Relaxed structures from a DFT study of these cases:
- bis(acetylacetonato)dicarbonylruthenium adsorbed on methylated amorphous SiO2 (a model of SiOCH), with 2.8 Si-CH3 and 1.4 OH per nm²
- the reaction O-H* + Ru(acac)2(CO)2 → O-Ru(acac)(CO)2* + Hacac (Ru(acac)2(CO)2 = bis(acetylacetonato)dicarbonylruthenium) on methylated amorphous SiO2 (a model of SiOCH), with 2.8 Si-CH3 and 1.4 OH per nm²
- the reaction Ru(acac)2(CO)2 → Ru(acac)2(CO)* + CO (Ru(acac)2(CO)2 = bis(acetylacetonato)dicarbonylruthenium) on methylated amorphous SiO2 (a model of SiOCH), with 2.8 Si-CH3 and 1.4 OH per nm²

They can include metastable forms and reference structures, such as a clean host or a free molecule. Learned potentials proposed many of the starting structures, and made any amorphous part.

A slab (C16H34O62RuSi29), relaxed in r2SCAN+rVV10 with the first 34 atoms held:
142
Lattice="12.0481 0 0 -0.1842 12.0409 0 0 0 35" pbc="T T F"
H 6.495 8.504 6
H 1.397 2.37 6.221
H 5.891 4.253 6.189
H 11.44 11.547 6.236
O 0.269 11.59 6.618
O 0.771 2.226 6.933
O 8.161 3.645 7.092
H 10.634 4.226 7.212
Si 6.606 3.958 7.436
Si 6.571 8.685 7.449
Si 0.771 0.764 7.654
O 7.192 10.182 7.744
H 2.94 4.14 7.884
Si 9.444 3.98 8.027
O 5.941 2.668 8.148
O 7.549 7.546 8.092
O 5.076 8.57 8.086
O 2.237 0.405 8.21
O 6.488 5.182 8.481
O 9.145 0.083 8.704
O 11.695 0.874 8.784
O 9.067 5.368 8.81
O 3.884 10.753 8.875
O 9.703 2.679 8.951
Si 7.654 6.183 8.968
Si 7.948 10.878 9
Si 3.326 0.06 9.346
Si 10.2 1.178 9.301
Si 4.285 9.267 9.312
O 8.806 9.659 9.647
O 2.968 8.441 9.835
O 6.863 11.426 10.101
O 5.329 9.28 10.562
O 2.308 11.819 10.685
Si 3.018 4.301 9.33
O 3.023 5.896 9.471
O 4.475 1.162 9.663
Si 5.37 2.512 9.673
O 4.382 3.741 9.993
O 1.795 3.612 10.144
O 7.309 6.462 10.518
Si 2.851 7.025 10.583
O 6.535 2.623 10.821
O 10.329 1.087 10.904
Si 9.202 9.481 11.211
O 1.408 6.788 11.29
O 11.719 3.266 11.541
O 10.68 10.034 11.462
O 4.131 7.039 11.592
Si 1.29 3.322 11.656
O 9.021 7.968 11.721
Si 7.093 11.465 11.715
Si 10.47 2.326 11.938
O 9.043 3.15 11.882
Si 4.966 8.409 11.923
Si 7.582 2.405 12.047
Si 7.674 7.094 11.953
Si 2.006 0.297 12.128
O 7.942 0.841 12.064
O 8.173 10.346 12.097
O 1.956 1.931 12.193
O 0.324 11.819 12.342
O 6.408 7.967 12.516
O 1.683 4.571 12.646
O 5.862 11.274 12.743
Si 1.158 6.121 12.755
Si 11.434 10.593 12.775
O 3.977 9.264 12.869
O 8.003 5.971 13.043
O 2.758 11.643 13.249
O 0.25 9.324 13.271
O 10.78 1.808 13.423
O 11.697 6.126 13.36
O 7.088 2.742 13.556
H 9.215 3.892 13.75
O 1.931 7.169 13.744
O 10.401 11.219 13.873
Si 3.351 10.302 13.955
Si 1.13 8.479 14.339
Si 5.965 11.236 14.409
Si 10.367 0.681 14.514
O 9.182 4.289 14.63
Si 8.505 5.778 14.582
H 7.053 9.092 14.641
H 2.028 2.29 14.682
H 8.265 10.365 14.73
O 6.26 0.709 14.947
O 8.817 1.005 14.854
H 3.684 1.731 14.935
Si 7.414 1.847 14.925
Si 11.305 6.479 14.94
O 2.243 9.523 14.851
O 9.715 6.815 14.969
C 7.257 10.092 15.028
O 4.529 10.72 14.952
C 2.859 2.276 15.392
H 6.238 5.458 15.445
O 0.066 7.853 15.388
H 3.145 3.31 15.584
C 7.105 6.052 15.739
H 6.812 7.104 15.714
O 11.292 0.851 15.817
H 11.478 4.156 15.775
H 10.283 9.658 15.983
H 0.903 5.104 16.061
C 11.858 5.135 16.067
H 7.199 10.058 16.118
H 11.728 0.088 16.241
C 7.261 2.757 16.509
H 6.341 3.342 16.547
O 2.506 0.315 16.618
C 2.403 1.587 16.641
H 8.108 3.405 16.71
H 7.364 5.804 16.769
C 10.038 9.877 17.022
H 9.507 10.834 17.044
H 11.543 5.339 17.093
H 7.2 2.003 17.299
O 0.148 10.752 17.317
O 3.476 8.749 17.399
H 9.376 9.104 17.405
H 1.857 3.434 17.513
C 2.881 9.697 17.646
C 1.859 2.365 17.67
C 11.29 10.005 17.83
Ru 1.957 11.192 18.268
C 1.134 1.89 18.765
O 1.039 0.672 19.123
C 11.365 9.356 19.063
C 3.527 11.743 19.074
H 10.511 8.751 19.333
H 11.326 2.714 19.368
H 0.604 3.89 19.386
O 4.693 0.047 19.559
C 0.338 2.856 19.594
O 1.407 10.125 19.936
C 0.326 9.466 20.029
H 0.477 2.636 20.652
C 0.157 8.757 21.343
H 11.264 8.216 21.405
H 0.987 8.063 21.486
H 0.209 9.489 22.151

A slab (C16H34O62RuSi29), relaxed in r2SCAN+rVV10 with the first 34 atoms held:
142
Lattice="12.0481 0 0 -0.1842 12.0409 0 0 0 35" pbc="T T F"
H 6.495 8.504 6
H 1.397 2.37 6.221
H 5.891 4.253 6.189
H 11.44 11.547 6.236
O 0.269 11.59 6.618
O 0.771 2.226 6.933
O 8.161 3.645 7.092
H 10.634 4.226 7.212
Si 6.606 3.958 7.436
Si 6.571 8.685 7.449
Si 0.771 0.764 7.654
O 7.192 10.182 7.744
H 2.94 4.14 7.884
Si 9.444 3.98 8.027
O 5.941 2.668 8.148
O 7.549 7.546 8.092
O 5.076 8.57 8.086
O 2.237 0.405 8.21
O 6.488 5.182 8.481
O 9.145 0.083 8.704
O 11.695 0.874 8.784
O 9.067 5.368 8.81
O 3.884 10.753 8.875
O 9.703 2.679 8.951
Si 7.654 6.183 8.968
Si 7.948 10.878 9
Si 3.326 0.06 9.346
Si 10.2 1.178 9.301
Si 4.285 9.267 9.312
O 8.806 9.659 9.647
O 2.968 8.441 9.835
O 6.863 11.426 10.101
O 5.329 9.28 10.562
O 2.308 11.819 10.685
Si 3.012 4.301 9.327
O 3.011 5.895 9.467
O 4.473 1.164 9.664
Si 5.365 2.517 9.669
O 4.375 3.743 9.99
O 1.791 3.603 10.137
O 7.311 6.463 10.518
Si 2.847 7.024 10.58
O 6.537 2.645 10.802
O 10.326 1.09 10.905
Si 9.196 9.491 11.219
O 1.404 6.79 11.288
O 11.725 3.262 11.544
O 10.666 10.048 11.509
O 4.132 7.032 11.584
Si 1.295 3.316 11.653
O 9.019 7.975 11.721
Si 7.085 11.475 11.715
Si 10.469 2.328 11.938
O 9.043 3.155 11.884
Si 4.97 8.399 11.917
O 7.924 0.857 12.041
Si 7.573 2.422 12.033
Si 7.677 7.094 11.954
Si 2 0.292 12.126
O 8.163 10.355 12.102
O 1.968 1.927 12.191
O 0.315 11.83 12.343
O 6.408 7.963 12.518
O 1.697 4.57 12.634
O 5.855 11.283 12.747
Si 1.16 6.116 12.751
Si 11.425 10.616 12.817
O 3.98 9.249 12.868
O 8.008 5.973 13.042
O 0.255 9.351 13.31
O 2.734 11.615 13.255
O 10.779 1.816 13.425
O 11.706 6.103 13.369
O 7.046 2.771 13.527
H 9.207 3.89 13.729
O 1.932 7.17 13.736
O 10.431 11.262 13.937
Si 3.35 10.277 13.953
Si 1.131 8.471 14.351
Si 5.948 11.273 14.413
Si 10.303 0.727 14.536
O 9.168 4.272 14.616
Si 8.509 5.768 14.581
H 7.029 9.138 14.726
H 8.257 10.399 14.742
O 8.724 0.985 14.751
H 1.222 2.382 14.848
O 6.178 0.757 14.928
H 2.716 1.441 14.861
Si 7.36 1.87 14.894
H 2.801 3.203 14.907
O 2.265 9.491 14.877
Si 11.312 6.448 14.952
O 9.725 6.793 14.971
O 4.515 10.726 14.951
C 7.25 10.152 15.064
C 2.234 2.34 15.254
H 6.23 5.492 15.435
O 0.077 7.823 15.397
C 7.114 6.054 15.742
H 6.857 7.115 15.739
H 11.417 4.137 15.797
O 10.983 0.976 15.951
H 0.881 5.024 16.094
C 11.838 5.1 16.086
H 7.213 10.165 16.157
H 11.91 1.039 16.253
C 7.272 2.764 16.493
H 6.404 3.421 16.54
C 2.193 2.236 16.744
H 8.17 3.337 16.707
H 7.371 5.777 16.765
H 3.856 3.51 16.933
H 10.508 9.267 16.941
H 11.522 5.315 17.11
O 1.273 1.473 17.208
H 9.647 10.813 17.191
H 7.15 2.003 17.267
H 3.829 10.182 17.361
C 3.151 2.914 17.495
H 0.7 9.115 17.498
C 10.302 10.071 17.646
H 2.941 8.706 17.777
C 0.736 10.091 17.959
C 3.203 9.704 18.119
C 11.559 10.75 18.108
C 1.993 10.559 18.355
H 9.781 9.656 18.513
O 11.364 11.898 18.626
H 4.996 4.26 18.761
C 3.343 2.87 18.885
O 2.237 11.683 18.904
H 3.787 9.645 19.039
Ru 1.004 1.095 19.246
C 11.852 2.503 19.433
O 11.109 3.372 19.523
C 4.519 3.593 19.476
O 2.626 2.26 19.734
H 5.252 2.855 19.812
H 4.201 4.154 20.355
C 0.755 0.635 21.024
O 0.593 0.349 22.121

A slab (C16H34O62RuSi29), relaxed in r2SCAN+rVV10 with the first 34 atoms held:
142
Lattice="12.0481 0 0 -0.1842 12.0409 0 0 0 35" pbc="T T F"
H 6.495 8.504 6
H 1.397 2.37 6.221
H 5.891 4.253 6.189
H 11.44 11.547 6.236
O 0.269 11.59 6.618
O 0.771 2.226 6.933
O 8.161 3.645 7.092
H 10.634 4.226 7.212
Si 6.606 3.958 7.436
Si 6.571 8.685 7.449
Si 0.771 0.764 7.654
O 7.192 10.182 7.744
H 2.94 4.14 7.884
Si 9.444 3.98 8.027
O 5.941 2.668 8.148
O 7.549 7.546 8.092
O 5.076 8.57 8.086
O 2.237 0.405 8.21
O 6.488 5.182 8.481
O 9.145 0.083 8.704
O 11.695 0.874 8.784
O 9.067 5.368 8.81
O 3.884 10.753 8.875
O 9.703 2.679 8.951
Si 7.654 6.183 8.968
Si 7.948 10.878 9
Si 3.326 0.06 9.346
Si 10.2 1.178 9.301
Si 4.285 9.267 9.312
O 8.806 9.659 9.647
O 2.968 8.441 9.835
O 6.863 11.426 10.101
O 5.329 9.28 10.562
O 2.308 11.819 10.685
Si 3.014 4.299 9.332
O 3.008 5.893 9.469
O 4.472 1.164 9.663
Si 5.366 2.515 9.669
O 4.382 3.745 9.99
O 1.801 3.6 10.155
O 7.311 6.462 10.519
Si 2.851 7.024 10.582
O 6.539 2.627 10.805
O 10.326 1.086 10.904
Si 9.207 9.48 11.209
O 1.411 6.793 11.297
O 10.69 10.023 11.465
O 11.729 3.258 11.554
O 4.14 7.029 11.58
Si 1.3 3.319 11.672
O 9.02 7.969 11.721
Si 7.096 11.463 11.714
Si 10.467 2.329 11.932
O 9.044 3.153 11.867
Si 4.967 8.403 11.918
Si 7.58 2.415 12.034
Si 7.674 7.093 11.956
Si 2.005 0.298 12.13
O 7.926 0.847 12.073
O 8.194 10.361 12.095
O 1.967 1.931 12.219
O 0.317 11.831 12.339
O 6.408 7.97 12.517
O 1.69 4.576 12.65
O 5.867 11.237 12.734
Si 1.163 6.125 12.761
Si 11.435 10.597 12.774
O 3.955 9.247 12.853
O 8.003 5.972 13.047
O 0.268 9.348 13.287
O 2.738 11.631 13.262
O 10.756 1.806 13.422
O 11.704 6.128 13.366
O 7.077 2.777 13.531
O 1.936 7.176 13.749
H 9.197 3.897 13.783
Si 3.35 10.282 13.945
O 10.4 11.231 13.873
Si 1.136 8.481 14.353
Si 5.971 11.238 14.402
Si 10.306 0.684 14.499
Si 8.491 5.792 14.595
O 9.135 4.287 14.665
H 7.05 9.111 14.736
H 8.277 10.371 14.758
O 6.229 0.733 14.874
O 8.778 1.036 14.865
Si 7.367 1.879 14.902
Si 11.305 6.484 14.946
O 2.251 9.522 14.877
O 4.53 10.715 14.926
O 9.717 6.813 14.963
C 7.266 10.127 15.072
H 3.838 1.591 15.265
H 6.192 5.606 15.433
O 0.065 7.858 15.392
C 7.102 6.117 15.749
H 11.44 4.166 15.764
H 6.889 7.187 15.769
H 11.973 0.318 15.95
O 11.157 0.822 15.873
H 2.388 2.356 15.972
H 0.888 5.074 16.073
C 11.844 5.13 16.069
C 3.357 1.912 16.191
H 7.206 10.153 16.164
H 6.391 3.554 16.396
C 7.17 2.797 16.477
H 4.008 2.665 16.642
H 8.091 3.28 16.795
H 7.338 5.813 16.77
O 4.425 8.32 16.771
C 3.251 0.737 17.12
H 11.525 5.332 17.094
H 6.851 2.081 17.239
O 4.346 0.154 17.384
H 8.661 0.202 17.42
H 1.167 1.032 17.364
C 4.38 9.234 17.462
C 1.989 0.376 17.616
O 6.373 10.947 18.402
H 11.459 11.847 18.442
H 11.833 10.111 18.54
C 1.513 11.347 18.472
C 8.444 12.007 18.486
H 8.93 11.037 18.61
Ru 4.367 10.622 18.703
C 0.084 11.109 18.87
C 7.015 11.91 18.936
H 9.183 0.727 19.03
O 2.334 10.51 18.965
C 6.709 0.802 19.857
C 4.663 9.346 20.017
H 0.005 11.125 19.959
O 4.436 0.118 20.082
H 7.413 1.544 20.206
C 5.407 0.888 20.367
O 4.847 8.564 20.836
H 4.31 2.629 20.893
C 5.071 1.984 21.337
H 5.938 2.583 21.605
H 4.633 1.547 22.236

A slab (C16H34O62RuSi29), relaxed in r2SCAN+rVV10 with the first 34 atoms held:
142
Lattice="12.0481 0 0 -0.1842 12.0409 0 0 0 35" pbc="T T F"
H 6.495 8.504 6
H 1.397 2.37 6.221
H 5.891 4.253 6.189
H 11.44 11.547 6.236
O 0.269 11.59 6.618
O 0.771 2.226 6.933
O 8.161 3.645 7.092
H 10.634 4.226 7.212
Si 6.606 3.958 7.436
Si 6.571 8.685 7.449
Si 0.771 0.764 7.654
O 7.192 10.182 7.744
H 2.94 4.14 7.884
Si 9.444 3.98 8.027
O 5.941 2.668 8.148
O 7.549 7.546 8.092
O 5.076 8.57 8.086
O 2.237 0.405 8.21
O 6.488 5.182 8.481
O 9.145 0.083 8.704
O 11.695 0.874 8.784
O 9.067 5.368 8.81
O 3.884 10.753 8.875
O 9.703 2.679 8.951
Si 7.654 6.183 8.968
Si 7.948 10.878 9
Si 3.326 0.06 9.346
Si 10.2 1.178 9.301
Si 4.285 9.267 9.312
O 8.806 9.659 9.647
O 2.968 8.441 9.835
O 6.863 11.426 10.101
O 5.329 9.28 10.562
O 2.308 11.819 10.685
Si 3.013 4.302 9.327
O 3.017 5.896 9.465
O 4.473 1.163 9.664
Si 5.364 2.516 9.669
O 4.374 3.741 9.991
O 1.788 3.608 10.134
O 7.311 6.464 10.517
Si 2.85 7.023 10.579
O 6.532 2.637 10.807
O 10.324 1.091 10.905
Si 9.195 9.491 11.219
O 1.405 6.785 11.284
O 11.716 3.267 11.536
O 10.661 10.057 11.515
Si 1.286 3.319 11.647
O 4.134 7.032 11.584
O 9.02 7.975 11.72
Si 7.082 11.473 11.717
Si 10.462 2.334 11.934
O 9.034 3.154 11.886
Si 4.969 8.401 11.918
Si 7.566 2.417 12.042
Si 7.677 7.094 11.953
Si 2.005 0.291 12.127
O 7.925 0.854 12.051
O 8.162 10.354 12.101
O 1.954 1.927 12.184
O 0.321 11.829 12.356
O 6.408 7.964 12.516
O 1.687 4.567 12.635
Si 1.158 6.116 12.748
O 5.855 11.28 12.749
Si 11.424 10.619 12.822
O 3.976 9.253 12.862
O 8.008 5.971 13.039
O 0.25 9.353 13.315
O 2.748 11.625 13.255
O 10.776 1.821 13.421
O 11.704 6.114 13.363
O 7.037 2.765 13.534
H 9.201 3.89 13.728
O 1.934 7.17 13.729
Si 3.36 10.283 13.956
O 10.441 11.275 13.953
Si 1.135 8.469 14.349
H 3.831 2.049 14.377
Si 5.964 11.255 14.419
Si 10.295 0.742 14.534
H 2.163 2.577 14.615
O 9.17 4.274 14.615
Si 8.506 5.769 14.579
H 7.07 9.131 14.692
H 8.282 10.404 14.717
O 8.732 1.015 14.787
O 6.188 0.741 14.933
Si 7.345 1.877 14.914
Si 11.31 6.461 14.946
O 2.266 9.496 14.869
O 9.722 6.796 14.968
C 7.28 10.142 15.045
O 4.533 10.707 14.954
C 3.136 2.498 15.094
H 3.508 3.49 15.349
O 0.081 7.828 15.396
H 1.629 0.37 15.474
H 6.249 5.429 15.463
C 7.105 6.048 15.733
H 6.797 7.094 15.679
H 11.424 4.142 15.774
O 11.018 1.007 15.949
H 11.974 0.988 16.069
H 0.884 5.034 16.081
C 11.841 5.104 16.071
H 7.25 10.142 16.137
C 3.087 1.646 16.325
C 2.176 0.578 16.387
H 0.209 10.687 16.399
C 7.226 2.775 16.503
H 6.273 3.298 16.597
H 8.051 3.461 16.67
H 7.375 5.836 16.769
H 11.519 5.318 17.093
O 3.906 1.976 17.234
H 7.24 2.016 17.29
C 0.713 10.69 17.363
H 1.149 9.708 17.545
C 1.785 11.737 17.459
H -0.026 10.873 18.145
O 6.092 11.283 18.179
C 5.236 11.967 18.522
O 2.406 11.731 18.568
H 6.943 4.469 19.033
Ru 4.047 1.048 19.065
H 0.488 3.83 19.085
O 5.368 2.571 19.449
O 2.436 2.265 19.495
C 2.519 3.527 19.638
C 5.008 3.784 19.595
H 5.851 5.775 19.576
C 3.7 4.277 19.665
C 6.156 4.743 19.735
H 1.286 5.303 19.706
C 1.2 4.223 19.81
H 3.594 5.346 19.788
H 6.574 4.654 20.741
C 4.168 0.365 20.791
H 0.807 3.995 20.804
O 4.062 11.99 21.856

A slab (C16H34O62RuSi29), relaxed in r2SCAN+rVV10 with the first 34 atoms held:
142
Lattice="12.0481 0 0 -0.1842 12.0409 0 0 0 35" pbc="T T F"
H 6.495 8.504 6
H 1.397 2.37 6.221
H 5.891 4.253 6.189
H 11.44 11.547 6.236
O 0.269 11.59 6.618
O 0.771 2.226 6.933
O 8.161 3.645 7.092
H 10.634 4.226 7.212
Si 6.606 3.958 7.436
Si 6.571 8.685 7.449
Si 0.771 0.764 7.654
O 7.192 10.182 7.744
H 2.94 4.14 7.884
Si 9.444 3.98 8.027
O 5.941 2.668 8.148
O 7.549 7.546 8.092
O 5.076 8.57 8.086
O 2.237 0.405 8.21
O 6.488 5.182 8.481
O 9.145 0.083 8.704
O 11.695 0.874 8.784
O 9.067 5.368 8.81
O 3.884 10.753 8.875
O 9.703 2.679 8.951
Si 7.654 6.183 8.968
Si 7.948 10.878 9
Si 3.326 0.06 9.346
Si 10.2 1.178 9.301
Si 4.285 9.267 9.312
O 8.806 9.659 9.647
O 2.968 8.441 9.835
O 6.863 11.426 10.101
O 5.329 9.28 10.562
O 2.308 11.819 10.685
Si 3.019 4.302 9.33
O 3.009 5.895 9.481
O 4.473 1.164 9.663
Si 5.37 2.514 9.674
O 4.385 3.746 9.991
O 1.8 3.604 10.143
O 7.303 6.461 10.516
Si 2.844 7.029 10.59
O 6.531 2.621 10.826
O 10.328 1.09 10.903
Si 9.209 9.471 11.206
O 1.403 6.802 11.305
O 10.698 9.999 11.445
O 11.722 3.273 11.532
O 4.128 7.04 11.595
Si 1.292 3.324 11.656
O 9.02 7.959 11.717
Si 7.103 11.463 11.715
Si 10.47 2.336 11.927
O 9.041 3.156 11.87
Si 4.968 8.408 11.921
Si 7.584 2.406 12.049
Si 7.671 7.09 11.952
Si 1.997 0.298 12.126
O 7.945 0.842 12.067
O 8.183 10.342 12.089
O 1.959 1.934 12.198
O 0.309 11.833 12.321
O 6.407 7.967 12.517
O 1.682 4.58 12.641
O 5.876 11.267 12.749
Si 1.154 6.129 12.769
Si 11.427 10.599 12.756
O 3.98 9.263 12.871
O 7.992 5.964 13.04
O 0.285 9.364 13.274
O 2.732 11.632 13.26
O 10.781 1.826 13.414
O 11.701 6.125 13.391
O 7.1 2.745 13.561
H 9.228 3.9 13.751
O 1.927 7.179 13.758
O 10.343 11.222 13.796
Si 3.355 10.296 13.957
Si 1.134 8.498 14.348
Si 5.981 11.24 14.414
Si 10.372 0.669 14.481
O 9.195 4.302 14.629
Si 8.503 5.783 14.578
H 7.068 9.093 14.677
H 8.28 10.365 14.75
H 1.16 2.726 14.804
O 8.838 1.018 14.87
Si 7.431 1.852 14.931
H 2.903 3.08 14.884
O 2.269 9.513 14.884
O 4.53 10.74 14.948
O 6.278 0.712 14.951
Si 11.289 6.512 14.96
O 9.697 6.842 14.952
C 7.269 10.098 15.05
H 2.305 1.421 15.07
C 2.1 2.472 15.295
O 0.051 7.893 15.388
H 6.247 5.429 15.453
O 11.369 0.612 15.717
C 7.103 6.04 15.74
H 6.795 7.087 15.707
H 11.382 4.231 15.886
C 11.798 5.204 16.146
H 7.217 10.079 16.142
H 0.84 5.131 16.176
H 11.82 1.297 16.251
C 7.279 2.761 16.517
H 6.353 3.334 16.564
H 8.12 3.419 16.715
C 1.961 2.616 16.776
H 7.375 5.805 16.77
H 3.76 3.701 16.925
H 10.532 9.798 16.922
H 11.465 5.459 17.155
H 7.235 2.006 17.306
O 0.906 2.079 17.273
C 2.946 3.281 17.499
H 9.444 11.103 17.474
H 0.739 9.764 17.593
H 3.801 11.234 17.574
H 3.023 9.649 17.727
C 10.264 10.445 17.757
C 0.674 10.734 18.068
C 3.169 10.612 18.211
C 11.435 11.268 18.209
C 1.874 11.326 18.461
H 9.928 9.813 18.584
O 11.306 0.359 18.707
H 4.687 4.814 18.706
C 2.994 3.48 18.89
O 2.185 0.424 19.025
H 3.695 10.477 19.159
Ru 0.639 1.748 19.314
C 11.371 3.055 19.449
O 10.553 3.859 19.496
C 4.141 4.259 19.466
O 2.168 3.055 19.753
H 4.827 3.561 19.952
H 3.774 4.938 20.234
C 0.423 1.307 21.101
O 0.295 1.024 22.204

A slab (C16H34O62RuSi29), relaxed in r2SCAN+rVV10 with the first 34 atoms held:
142
Lattice="12.0481 0 0 -0.1842 12.0409 0 0 0 35" pbc="T T F"
H 6.495 8.504 6
H 1.397 2.37 6.221
H 5.891 4.253 6.189
H 11.44 11.547 6.236
O 0.269 11.59 6.618
O 0.771 2.226 6.933
O 8.161 3.645 7.092
H 10.634 4.226 7.212
Si 6.606 3.958 7.436
Si 6.571 8.685 7.449
Si 0.771 0.764 7.654
O 7.192 10.182 7.744
H 2.94 4.14 7.884
Si 9.444 3.98 8.027
O 5.941 2.668 8.148
O 7.549 7.546 8.092
O 5.076 8.57 8.086
O 2.237 0.405 8.21
O 6.488 5.182 8.481
O 9.145 0.083 8.704
O 11.695 0.874 8.784
O 9.067 5.368 8.81
O 3.884 10.753 8.875
O 9.703 2.679 8.951
Si 7.654 6.183 8.968
Si 7.948 10.878 9
Si 3.326 0.06 9.346
Si 10.2 1.178 9.301
Si 4.285 9.267 9.312
O 8.806 9.659 9.647
O 2.968 8.441 9.835
O 6.863 11.426 10.101
O 5.329 9.28 10.562
O 2.308 11.819 10.685
Si 3.013 4.299 9.332
O 3.008 5.893 9.468
O 4.472 1.164 9.663
Si 5.366 2.515 9.669
O 4.382 3.745 9.99
O 1.8 3.6 10.155
O 7.311 6.462 10.519
Si 2.851 7.024 10.582
O 6.539 2.626 10.804
O 10.326 1.087 10.904
Si 9.206 9.48 11.21
O 1.411 6.793 11.296
O 10.689 10.024 11.465
O 11.728 3.258 11.554
O 4.14 7.029 11.58
Si 1.299 3.32 11.672
O 9.019 7.969 11.721
Si 7.096 11.464 11.714
Si 10.466 2.33 11.932
O 9.043 3.154 11.867
Si 4.966 8.402 11.918
Si 7.579 2.415 12.033
Si 7.674 7.093 11.956
Si 2.005 0.298 12.13
O 7.927 0.847 12.072
O 8.192 10.36 12.096
O 1.967 1.931 12.219
O 0.316 11.831 12.339
O 6.407 7.97 12.517
O 1.69 4.577 12.65
O 5.867 11.24 12.734
Si 1.163 6.126 12.761
Si 11.433 10.598 12.775
O 3.954 9.247 12.852
O 8.002 5.972 13.047
O 0.266 9.348 13.288
O 2.737 11.631 13.262
O 10.754 1.808 13.423
O 11.704 6.129 13.365
O 7.075 2.777 13.53
O 1.935 7.177 13.748
H 9.196 3.897 13.786
Si 3.349 10.282 13.945
O 10.399 11.232 13.873
Si 1.135 8.481 14.353
Si 5.97 11.239 14.403
Si 10.303 0.685 14.499
Si 8.489 5.793 14.595
O 9.131 4.287 14.668
H 7.055 9.114 14.726
H 8.277 10.378 14.767
O 6.226 0.733 14.876
O 8.775 1.037 14.863
Si 7.364 1.88 14.902
Si 11.305 6.483 14.945
O 2.25 9.522 14.877
O 4.53 10.714 14.925
O 9.717 6.814 14.961
C 7.264 10.128 15.071
H 3.828 1.594 15.286
H 6.188 5.619 15.432
O 0.064 7.858 15.393
H 11.455 4.161 15.746
C 7.102 6.123 15.749
H 6.896 7.195 15.77
O 11.153 0.823 15.874
H 11.967 0.317 15.952
H 2.366 2.344 15.986
H 0.886 5.085 16.088
C 11.842 5.128 16.066
C 3.336 1.902 16.211
H 7.197 10.144 16.163
H 6.392 3.564 16.386
C 7.164 2.801 16.474
H 3.978 2.653 16.676
O 4.44 8.303 16.749
H 8.086 3.276 16.799
H 7.335 5.816 16.77
C 3.226 0.716 17.125
H 11.502 5.314 17.087
H 6.833 2.089 17.235
O 4.321 0.13 17.384
H 8.621 0.128 17.412
H 1.143 1.009 17.371
C 4.383 9.212 17.447
C 1.964 0.349 17.615
H 11.793 10.085 18.404
O 6.345 10.941 18.416
C 1.486 11.303 18.449
C 8.577 0.002 18.496
H 11.437 11.825 18.452
Ru 4.34 10.592 18.696
H 8.916 11.113 18.728
C 0.053 11.047 18.822
O 2.305 10.46 18.933
C 6.963 11.927 18.936
H 9.091 0.836 18.969
C 6.632 0.823 19.84
H -0.033 10.97 19.906
C 4.635 9.312 20.006
O 4.38 0.08 20.081
H 7.316 1.589 20.176
C 5.33 0.878 20.354
O 4.82 8.528 20.823
H 4.147 2.553 20.906
C 4.97 1.969 21.321
H 5.807 2.626 21.54
H 4.605 1.521 22.247

A slab (C4H20O56Si29), relaxed in r2SCAN+rVV10 with the first 34 atoms held:
109
Lattice="12.0481 0 0 -0.1842 12.0409 0 0 0 35" pbc="T T F"
H 6.495 8.504 6
H 1.397 2.37 6.221
H 5.891 4.253 6.189
H 11.44 11.547 6.236
O 0.269 11.59 6.618
O 0.771 2.226 6.933
O 8.161 3.645 7.092
H 10.634 4.226 7.212
Si 6.606 3.958 7.436
Si 6.571 8.685 7.449
Si 0.771 0.764 7.654
O 7.192 10.182 7.744
H 2.94 4.14 7.884
Si 9.444 3.98 8.027
O 5.941 2.668 8.148
O 7.549 7.546 8.092
O 5.076 8.57 8.086
O 2.237 0.405 8.21
O 6.488 5.182 8.481
O 9.145 0.083 8.704
O 11.695 0.874 8.784
O 9.067 5.368 8.81
O 3.884 10.753 8.875
O 9.703 2.679 8.951
Si 7.654 6.183 8.968
Si 7.948 10.878 9
Si 3.326 0.06 9.346
Si 10.2 1.178 9.301
Si 4.285 9.267 9.312
O 8.806 9.659 9.647
O 2.968 8.441 9.835
O 6.863 11.426 10.101
O 5.329 9.28 10.562
O 2.308 11.819 10.685
Si 3.014 4.297 9.332
O 3.009 5.892 9.472
O 4.473 1.164 9.663
Si 5.368 2.515 9.671
O 4.384 3.745 9.99
O 1.802 3.596 10.152
O 7.306 6.465 10.516
Si 2.849 7.024 10.582
O 6.538 2.627 10.811
O 10.325 1.085 10.903
Si 9.202 9.48 11.211
O 1.409 6.795 11.295
O 11.728 3.257 11.549
O 10.683 10.025 11.468
O 4.136 7.033 11.584
Si 1.299 3.316 11.669
O 9.018 7.968 11.72
Si 7.093 11.466 11.715
Si 10.47 2.326 11.933
O 9.044 3.151 11.875
Si 4.967 8.403 11.919
Si 7.579 2.411 12.039
Si 7.672 7.092 11.953
Si 2.008 0.297 12.131
O 7.932 0.845 12.065
O 8.182 10.354 12.096
O 1.967 1.929 12.218
O 0.318 11.831 12.331
O 6.408 7.968 12.517
O 1.689 4.576 12.644
O 5.864 11.261 12.743
Si 1.161 6.122 12.758
Si 11.441 10.597 12.771
O 3.971 9.25 12.867
O 7.998 5.963 13.035
O 0.285 9.349 13.269
O 2.736 11.623 13.264
O 10.766 1.799 13.418
O 11.702 6.128 13.362
O 7.074 2.759 13.541
H 9.217 3.894 13.739
O 1.936 7.171 13.747
O 10.417 11.223 13.882
Si 3.353 10.283 13.957
Si 1.136 8.479 14.343
Si 5.965 11.245 14.41
Si 10.318 0.681 14.5
O 9.172 4.282 14.623
Si 8.501 5.773 14.575
H 7.051 9.109 14.711
H 8.274 10.371 14.722
O 8.781 1.014 14.836
O 6.229 0.727 14.926
Si 7.382 1.865 14.911
Si 11.299 6.487 14.94
O 2.254 9.513 14.881
O 4.529 10.715 14.949
O 9.708 6.814 14.951
C 7.269 10.123 15.051
H 6.233 5.462 15.437
O 0.056 7.866 15.378
C 7.103 6.05 15.731
H 6.819 7.105 15.707
H 11.424 4.18 15.79
O 11.16 0.846 15.873
H 11.947 0.313 15.995
H 0.875 5.083 16.084
C 11.832 5.148 16.079
H 7.241 10.133 16.143
C 7.239 2.77 16.498
H 6.325 3.361 16.54
H 8.092 3.411 16.699
H 7.362 5.802 16.761
H 11.515 5.367 17.101
H 7.178 2.013 17.284
